Relaxed structures from a DFT study of C on Si's site next to interstitial O in SiO2 (P3221)

They can include metastable forms, forms that only their symmetry keeps from distorting, and reference structures, such as a clean host or a free molecule. Many lattices were held, and may come from another functional. Learned potentials proposed many of the starting structures, and made any amorphous part.

A supercell with the defect (1 C, 97 O and 47 Si atoms, charge +1, net moment 1 μB), relaxed in HSE06:
145
Lattice="-12.2981 4.2602 0 -2.4596 -12.7805 0 7.3788 4.2602 10.8321" pbc="T T T"
Si -6.056 -10.538 0.011
Si -3.637 -6.274 0.008
Si -13.485 -6.238 0.024
Si -8.541 -6.346 0.094
O -7.09 2.446 0.531
O -12.015 -6.002 0.635
O -2.177 -6.021 0.633
O -9.507 -1.78 0.639
O -4.606 -1.728 0.616
O -11.99 2.397 0.569
O -4.631 -10.272 0.705
O -7.105 -6.181 0.8
O -2.159 -2.512 1.108
O -11.994 -2.444 1.132
O -4.632 1.741 1.149
O -2.177 -10.985 1.207
O -9.581 -6.82 1.226
O -4.609 -6.846 1.167
O -7.055 -2.509 1.159
O -9.53 1.767 1.177
Si -6.119 1.974 1.714
Si -11.045 -6.516 1.817
Si -1.146 -6.48 1.789
Si -8.517 -2.292 1.802
Si -3.603 -2.244 1.761
Si -11.01 1.981 1.78
Si -3.614 -10.701 1.873
Si -6.017 -6.607 1.909
O -11.589 -7.889 2.448
O -9.045 -3.67 2.443
O -4.139 -3.604 2.423
O -6.622 0.636 2.447
O -1.606 -7.869 2.458
O -11.488 0.611 2.471
O -1.704 0.748 2.61
O -6.448 -7.984 2.675
O -6.091 3.165 2.815
O -1.112 -5.345 2.936
O -3.54 -1.1 2.918
O 1.281 -1.119 2.904
O -3.527 -9.553 2.993
O -10.971 -5.384 2.961
O -5.913 -5.44 3.014
O -8.46 -1.177 2.966
Si -7.593 -8.617 3.598
Si -2.547 -8.446 3.632
Si -9.994 -4.276 3.601
Si -5.027 -4.234 3.611
Si -0.165 -4.235 3.615
Si -7.553 -0.016 3.596
Si -2.657 0.008 3.648
Si -10.077 4.257 3.58
O -5.995 -3.115 4.25
O -1.076 -3.046 4.226
O -8.513 1.102 4.245
O 1.299 1.137 4.246
O -3.74 1.176 4.217
O -3.443 -7.262 4.253
O -10.892 -3.12 4.267
O -8.42 -7.502 4.367
O -9.059 -4.961 4.724
O -6.582 -0.607 4.747
O -9.145 3.607 4.729
O -1.624 -9.117 4.778
O 0.722 -4.891 4.792
O -4.037 -4.769 4.766
O -4.486 3.168 4.817
O -1.825 -0.589 4.875
C -4.324 1.923 5.065
Si -8.52 -6.289 5.439
Si 1.293 -6.26 5.423
Si -3.54 -6.153 5.421
Si -6.082 -1.994 5.408
Si -1.208 -1.99 5.437
Si -8.634 2.235 5.381
Si 1.325 2.264 5.399
O -1.924 3.564 5.832
O -7.058 -5.999 6.033
O 2.796 2.428 6.023
O -7.169 2.495 6.028
O -2.095 -5.951 6.09
O -9.553 -1.714 6.058
O -4.637 -1.735 6.076
O 0.232 -1.705 6.092
O -4.806 1.427 6.143
O -2.237 2.34 6.255
O 0.319 -6.795 6.596
O -4.574 -6.605 6.571
O -2.197 -2.561 6.571
O -7.099 -2.48 6.556
O 2.682 -2.507 6.558
O 0.341 1.761 6.584
O -7.048 6.013 6.618
Si -6.128 1.938 7.102
Si -1.131 -6.528 7.245
Si -6.04 -6.444 7.202
Si -3.637 -2.269 7.229
Si -8.552 -2.24 7.207
Si 1.246 -2.231 7.236
Si 3.775 1.982 7.225
Si -1.03 1.9 7.378
O -9.069 -3.629 7.831
O -6.583 0.598 7.837
O -4.034 4.928 7.828
O -1.703 -7.904 7.864
O -4.189 -3.624 7.883
O 0.732 -3.607 7.888
O 3.278 0.607 7.905
O -1.556 0.513 7.958
O -5.736 3.048 8.163
O 3.801 3.141 8.346
O -6.071 -5.351 8.383
O -1.05 -5.447 8.435
O 3.828 -5.392 8.38
O -3.507 -1.159 8.394
O 1.356 -1.108 8.388
O -1.026 3.045 8.487
Si -4.959 4.235 8.941
Si 2.323 -8.54 8.995
Si -5.124 -4.234 9.045
Si -7.536 0.006 9.02
Si 2.301 0.015 9.046
Si -0.144 -4.279 9.063
Si -2.554 -0.075 9.097
Si -0.147 4.275 9.056
O 3.846 -3.077 9.625
O 1.372 1.192 9.645
O -5.998 5.271 9.615
O -1.159 5.382 9.638
O 1.429 -7.408 9.705
O -1.097 -3.181 9.747
O -6.057 -3.103 9.703
O -3.489 1.095 9.682
O 5.743 3.549 10.09
O -4.05 3.611 10.109
O -4.188 -4.884 10.186
O 0.831 -4.891 10.195
O -6.618 -0.598 10.197
O 3.175 -0.629 10.242
O 0.792 3.7 10.237
O -1.649 -0.692 10.278
Si -3.575 2.247 10.814
Si 6.233 2.168 10.751
Si 1.308 2.291 10.83
Si -1.204 6.506 10.795
